Relaxed structures: Im-3m Ta(110) on Fm-3m BaS(100)

8 cells of Ta(110) on 3 of BaS(100), with [001] along [001]; the film is strained by +2.9% and −3.0% in the plane and +0.7% along its normal. The learned potential PET-MAD placed the film on the substrate, for up to three pairs of terminations. DFT then relaxed up to 6 Å on each side of the interface, with the rest of the substrate held and the rest of the film rigid, and the same atoms of each slab alone.

The interface (Ba18S18Ta40), relaxed in r2SCAN+rVV10:
76
Lattice="4.517 4.517 0 -9.034 4.517 0 0 0 43.2" pbc="T T F"
S 0.002 0.002 7.54
Ba -2.255 2.259 7.534
S -4.515 4.519 7.54
S 0.002 4.519 7.54
Ba -6.772 6.776 7.534
Ba -2.255 6.776 7.534
Ba 0.004 0.004 10.674
S -2.257 2.264 10.665
S 2.26 2.264 10.665
Ba -4.513 4.521 10.674
Ba 0.004 4.521 10.674
S -2.257 6.781 10.665
S 0 0 13.882
Ba -2.259 2.258 13.882
Ba 2.259 2.259 13.882
S -4.517 4.517 13.882
S 0 4.517 13.882
Ba -2.259 6.775 13.882
Ba 0 0 17.076
S -2.259 2.258 17.076
S 2.259 2.259 17.076
Ba -4.517 4.517 17.076
Ba 0 4.517 17.076
S -2.259 6.775 17.076
Ba -2.235 2.234 20.177
S -4.481 4.48 20.244
S -0.031 4.547 20.245
Ba -2.278 6.794 20.178
Ba -6.773 6.771 20.315
S -4.515 9.031 20.32
Ba -4.534 4.532 23.388
Ba 0.029 4.481 23.389
S -6.768 6.766 23.444
Ba -4.51 9.024 23.575
S -2.193 2.188 24.438
S -2.309 6.824 24.439
Ta -6.766 6.764 26.029
Ta -0.531 2.829 26.392
Ta -3.396 3.396 26.445
Ta -6.175 3.962 26.387
Ta 1.677 5.048 26.387
Ta -1.103 5.614 26.445
Ta -3.967 6.181 26.392
Ta -4.508 9.022 26.655
Ta -1.677 1.673 28.68
Ta 0.577 3.939 28.723
Ta -2.249 4.505 28.719
Ta -5.075 5.071 28.723
Ta -7.875 5.658 28.712
Ta 0.009 6.763 28.712
Ta -2.821 7.337 28.68
Ta -5.657 7.869 28.712
Ta -0.555 2.811 31.034
Ta -3.378 3.375 31.034
Ta -6.201 3.94 31.034
Ta 1.704 5.069 31.034
Ta -1.12 5.634 31.034
Ta -3.943 6.198 31.034
Ta -6.766 6.763 31.034
Ta -4.507 9.022 31.034
Ta -1.684 1.68 33.404
Ta 0.575 3.938 33.404
Ta -2.248 4.503 33.404
Ta -5.072 5.067 33.404
Ta -7.895 5.632 33.404
Ta 0.01 6.761 33.404
Ta -2.813 7.326 33.404
Ta -5.636 7.891 33.404
Ta -0.554 2.806 35.63
Ta -3.377 3.371 35.63
Ta -6.2 3.936 35.63
Ta 1.704 5.065 35.63
Ta -1.119 5.63 35.63
Ta -3.942 6.194 35.63
Ta -6.765 6.759 35.63
Ta -4.506 9.017 35.63

The strained slab of Im-3m Ta(110) alone (Ta40), relaxed in r2SCAN+rVV10:
40
Lattice="4.517 4.517 0 -9.034 4.517 0 0 0 22.4" pbc="T T F"
Ta -0.553 2.812 6.607
Ta -3.376 3.377 6.607
Ta -6.199 3.942 6.607
Ta 1.705 5.071 6.607
Ta -1.118 5.635 6.607
Ta -3.941 6.2 6.607
Ta -6.764 6.764 6.607
Ta -4.505 9.023 6.607
Ta -1.682 1.683 8.861
Ta 0.576 3.941 8.861
Ta -2.247 4.506 8.861
Ta -5.07 5.071 8.861
Ta -7.893 5.635 8.861
Ta 0.011 6.765 8.861
Ta -2.812 7.329 8.861
Ta -5.635 7.894 8.861
Ta -0.553 2.812 11.202
Ta -3.376 3.377 11.202
Ta -6.199 3.941 11.202
Ta 1.706 5.071 11.202
Ta -1.118 5.635 11.202
Ta -3.941 6.2 11.202
Ta -6.764 6.764 11.202
Ta -4.505 9.023 11.202
Ta -1.682 1.681 13.572
Ta 0.577 3.939 13.572
Ta -2.247 4.504 13.572
Ta -5.07 5.069 13.572
Ta -7.893 5.633 13.572
Ta 0.012 6.763 13.572
Ta -2.811 7.327 13.572
Ta -5.634 7.892 13.572
Ta -0.552 2.808 15.797
Ta -3.375 3.372 15.797
Ta -6.198 3.937 15.797
Ta 1.706 5.066 15.797
Ta -1.117 5.631 15.797
Ta -3.94 6.196 15.797
Ta -6.763 6.76 15.797
Ta -4.505 9.019 15.797
